Relaxed structures: I4/mmm In(101) on R-3m Ti5Al2C3(0001)

7 cells of In(101) on 9 of Ti5Al2C3(0001), with [3-1-3] along [1-210]; the film is strained by +5.0% and +4.3% in the plane and −7.9% along its normal. The learned potential PET-MAD placed the film on the substrate, for up to three pairs of terminations. DFT then relaxed up to 6 Å on each side of the interface, with the rest of the substrate held and the rest of the film rigid, and the same atoms of each slab alone.

The interface (Al18C27In35Ti45), relaxed in r2SCAN+rVV10:
125
Lattice="9.1828 0 0 -4.5914 7.9526 0 0 0 40.32" pbc="T T F"
Al 1.536 0.882 7.061
Al 4.597 0.882 7.061
Al 7.658 0.882 7.061
Al 0.006 3.533 7.061
Al 3.066 3.533 7.061
Al 6.127 3.533 7.061
Al -1.525 6.183 7.061
Al 1.536 6.183 7.061
Al 4.597 6.183 7.061
Ti 0.001 -0.001 9.29
Ti 3.062 -0.001 9.29
Ti 6.123 -0.001 9.29
Ti -1.53 2.65 9.29
Ti 1.531 2.65 9.29
Ti 4.592 2.65 9.29
Ti -3.06 5.301 9.29
Ti 0.001 5.301 9.29
Ti 3.062 5.301 9.29
C 0.001 1.766 10.451
C 3.062 1.766 10.451
C 6.123 1.766 10.451
C -1.53 4.417 10.451
C 1.531 4.417 10.451
C 4.592 4.417 10.451
C -3.06 7.068 10.451
C 0.001 7.068 10.451
C 3.062 7.068 10.451
Ti 1.531 0.883 11.594
Ti 4.592 0.883 11.594
Ti 7.653 0.883 11.594
Ti 0.001 3.534 11.594
Ti 3.062 3.534 11.594
Ti 6.123 3.534 11.594
Ti -1.53 6.185 11.594
Ti 1.531 6.185 11.594
Ti 4.592 6.185 11.594
Al 0 0 13.843
Al 3.061 0 13.843
Al 6.122 0 13.843
Al -1.53 2.651 13.843
Al 1.53 2.651 13.843
Al 4.591 2.651 13.843
Al -3.061 5.302 13.843
Al 0 5.302 13.843
Al 3.061 5.302 13.843
Ti 1.53 0.884 16.126
Ti 4.591 0.884 16.126
Ti 7.652 0.884 16.126
Ti 0 3.534 16.126
Ti 3.061 3.534 16.126
Ti 6.122 3.534 16.126
Ti -1.53 6.185 16.126
Ti 1.531 6.185 16.126
Ti 4.591 6.185 16.126
C 0.003 1.768 17.201
C 3.062 1.767 17.207
C 6.121 1.769 17.2
C -1.53 4.419 17.204
C 1.531 4.418 17.206
C 4.593 4.418 17.206
C -3.058 7.066 17.204
C -0.002 7.068 17.204
C 3.061 7.066 17.2
Ti 3.059 0.002 18.491
Ti 6.117 0 18.478
Ti -1.528 2.656 18.478
Ti 1.537 2.652 18.492
Ti 4.587 2.655 18.491
Ti 0.002 5.302 18.492
Ti 3.061 5.293 18.491
Ti 6.12 5.301 18.492
Ti 4.592 7.95 18.478
C 7.653 0.884 19.741
C 1.524 0.878 19.795
C 4.592 0.894 19.793
C 0.006 3.531 19.799
C 3.061 3.535 19.808
C 6.13 3.535 19.796
C -1.533 6.187 19.811
C 1.526 6.192 19.796
C 4.582 6.181 19.793
Ti -0.013 1.754 20.819
Ti 6.142 1.762 20.815
Ti -1.52 4.413 20.844
Ti -3.08 7.065 20.846
Ti 0.002 7.087 20.841
Ti 3.056 7.084 20.814
Ti 3.057 1.764 20.862
Ti 1.533 4.423 20.863
Ti 4.598 4.412 20.863
In 2.866 0.034 23.195
In 7.626 0.815 23.218
In 4.685 2.489 23.233
In -2.983 5.165 23.244
In 0.124 5.48 23.232
In 3.184 5.497 23.247
In 1.297 2.661 23.256
In 0.386 1.162 25.649
In 6.324 2.339 25.666
In 2.973 3.465 25.727
In 2.237 6.912 25.68
In -0.464 4.5 25.823
In 5.425 5.958 25.842
In -0.904 7.949 25.865
In 5.461 0.592 28.179
In 2.181 1.728 28.179
In -1.098 2.865 28.179
In 4.805 4.001 28.179
In 1.525 5.137 28.179
In -1.754 6.273 28.179
In 4.149 7.409 28.179
In 7.418 0.965 30.64
In 4.138 2.101 30.64
In 0.858 3.237 30.64
In -2.421 4.373 30.64
In 3.482 5.509 30.64
In 0.202 6.645 30.64
In -3.077 7.781 30.64
In 3.467 0.209 33.226
In 0.188 1.345 33.226
In 6.091 2.481 33.226
In 2.811 3.617 33.226
In -0.468 4.753 33.226
In 5.435 5.889 33.226
In 2.155 7.025 33.226

The strained slab of I4/mmm In(101) alone (In35), relaxed in r2SCAN+rVV10:
35
Lattice="9.1828 0 0 -4.5914 7.9526 0 0 0 24" pbc="T T F"
In 7.493 1.007 6.951
In 4.214 2.143 6.951
In 0.934 3.28 6.951
In -2.345 4.415 6.951
In 3.558 5.552 6.951
In 0.278 6.687 6.951
In -3.001 7.824 6.951
In 3.588 0.096 9.499
In 0.308 1.232 9.499
In 6.212 2.368 9.499
In 2.932 3.504 9.499
In -0.347 4.64 9.499
In 5.556 5.776 9.499
In 2.276 6.912 9.499
In 5.577 0.488 11.998
In 2.298 1.624 11.998
In -0.982 2.76 11.998
In 4.921 3.896 11.998
In 1.642 5.032 11.998
In -1.638 6.168 11.998
In 4.265 7.304 11.998
In 7.534 0.861 14.459
In 4.254 1.997 14.459
In 0.975 3.133 14.459
In -2.305 4.269 14.459
In 3.598 5.405 14.459
In 0.319 6.541 14.459
In -2.961 7.677 14.459
In 3.584 0.104 17.045
In 0.304 1.24 17.045
In 6.207 2.377 17.045
In 2.928 3.513 17.045
In -0.352 4.649 17.045
In 5.552 5.785 17.045
In 2.272 6.921 17.045
